Relaxed crystal structures

BeZnP4 (P43), relaxed in r2SCAN:
{"group": "P4_3", "cell": {"a": 4.933, "c": 17.749}, "sites": [["Zn", "4a", 0.1447, 0.8588, 0.199], ["Be", "4a", 0.669, 0.3608, 0.3022], ["P", "4a", 0.4935, 0.0164, 0.1207], ["P", "4a", 0.9708, 0.5152, 0.1224], ["P", "4a", 0.8056, 0.1991, 0.1944], ["P", "4a", 0.3492, 0.6818, 0.3064]]}

BeZn2P6 (Pna21), relaxed in r2SCAN:
{"group": "Pna2_1", "cell": {"a": 9.014, "b": 15.006, "c": 4.938}, "sites": [["Zn", "4a", 0.1502, 0.033, 0.246], ["Be", "4a", 0.1399, 0.3643, 0.2523], ["Zn", "4a", 0.1508, 0.6981, 0.261], ["P", "4a", 0.1283, 0.1452, 0.5851], ["P", "4a", 0.1315, 0.471, 0.5743], ["P", "4a", 0.1468, 0.8108, 0.5969], ["P", "4a", 0.9905, 0.0872, 0.9091], ["P", "4a", 0.003, 0.4182, 0.9237], ["P", "4a", 0.9992, 0.7476, 0.9027]]}

Ca2BeZn3P4 (P-3m1), relaxed in r2SCAN:
{"group": "P-3m1", "cell": {"a": 7.901, "c": 6.765}, "sites": [["Ca", "1a", 0, 0, 0], ["Ca", "3e", 0.5, 0, 0], ["Be", "2d", "2/3", "1/3", 0.6254], ["Zn", "6i", 0.1662, 0.8338, 0.6331], ["P", "2d", "2/3", "1/3", 0.2767], ["P", "6i", 0.1733, 0.8267, 0.2667]]}

Mg2BeZn3P4 (P-3m1), relaxed in r2SCAN:
{"group": "P-3m1", "cell": {"a": 7.72, "c": 6.417}, "sites": [["Mg", "1a", 0, 0, 0], ["Mg", "3e", 0.5, 0, 0], ["Be", "2d", "2/3", "1/3", 0.6263], ["Zn", "6i", 0.1661, 0.8339, 0.6336], ["P", "2d", "2/3", "1/3", 0.2582], ["P", "6i", 0.1742, 0.8258, 0.2478]]}

Sr2BeZn3P4 (P-3m1), relaxed in r2SCAN:
{"group": "P-3m1", "cell": {"a": 8.036, "c": 7.06}, "sites": [["Sr", "1a", 0, 0, 0], ["Sr", "3e", 0.5, 0, 0], ["Be", "2d", "2/3", "1/3", 0.6204], ["Zn", "6i", 0.1663, 0.8337, 0.6288], ["P", "2d", "2/3", "1/3", 0.2889], ["P", "6i", 0.173, 0.827, 0.2786]]}

BeZn5P4 (Pmmn), relaxed in r2SCAN:
{"group": "Pmmn", "origin": 1, "cell": {"a": 7.949, "b": 7.805, "c": 11.197}, "sites": [["Be", "4e", 0, 0.2486, 0.3831], ["Zn", "4f", 0.2504, 0, 0.1086], ["Zn", "4e", 0, 0.2168, 0.8567], ["Zn", "4f", 0.2071, 0, 0.6311], ["Zn", "4e", 0, 0.2802, 0.1401], ["Zn", "4f", 0.2902, 0, 0.3757], ["P", "2a", 0, 0, 1.0019], ["P", "2a", 0, 0, 0.4794], ["P", "2b", 0, 0.5, 0.9978], ["P", "2b", 0, 0.5, 0.4746], ["P", "8g", 0.2525, 0.2528, 0.7421]]}

Ca2BeZn3P4 (C2/m), relaxed in r2SCAN:
{"group": "C2/m", "cell": {"a": 13.679, "b": 7.896, "c": 6.763, "beta": 89.87}, "sites": [["Ca", "4i", 0.25, 0, -0.008], ["Ca", "4g", 0, 0.2476, 0], ["Be", "4i", 0.9174, 0, 0.6233], ["Zn", "4i", 0.4166, 0, 0.6338], ["Zn", "8j", 0.167, 0.2499, 0.6328], ["P", "4i", 0.9236, 0, 0.282], ["P", "4i", 0.4162, 0, 0.2607], ["P", "8j", 0.1632, 0.2384, 0.2669]]}

Ca2BeZn3P4 (P21/m), relaxed in r2SCAN:
{"group": "P2_1/m", "cell": {"a": 13.664, "b": 3.952, "c": 6.76, "beta": 90.03}, "sites": [["Ca", "2e", 0.8795, 0.25, -0.0094], ["Ca", "2e", 0.3719, 0.25, 0.0003], ["Be", "2e", 0.0421, 0.25, 0.6226], ["Zn", "2e", 0.2859, 0.75, 0.6387], ["Zn", "2e", 0.5418, 0.25, 0.6323], ["Zn", "2e", 0.7972, 0.75, 0.6282], ["P", "2e", 0.0325, 0.25, 0.2859], ["P", "2e", 0.2891, 0.75, 0.2665], ["P", "2e", 0.5438, 0.25, 0.2617], ["P", "2e", 0.8025, 0.75, 0.2615]]}
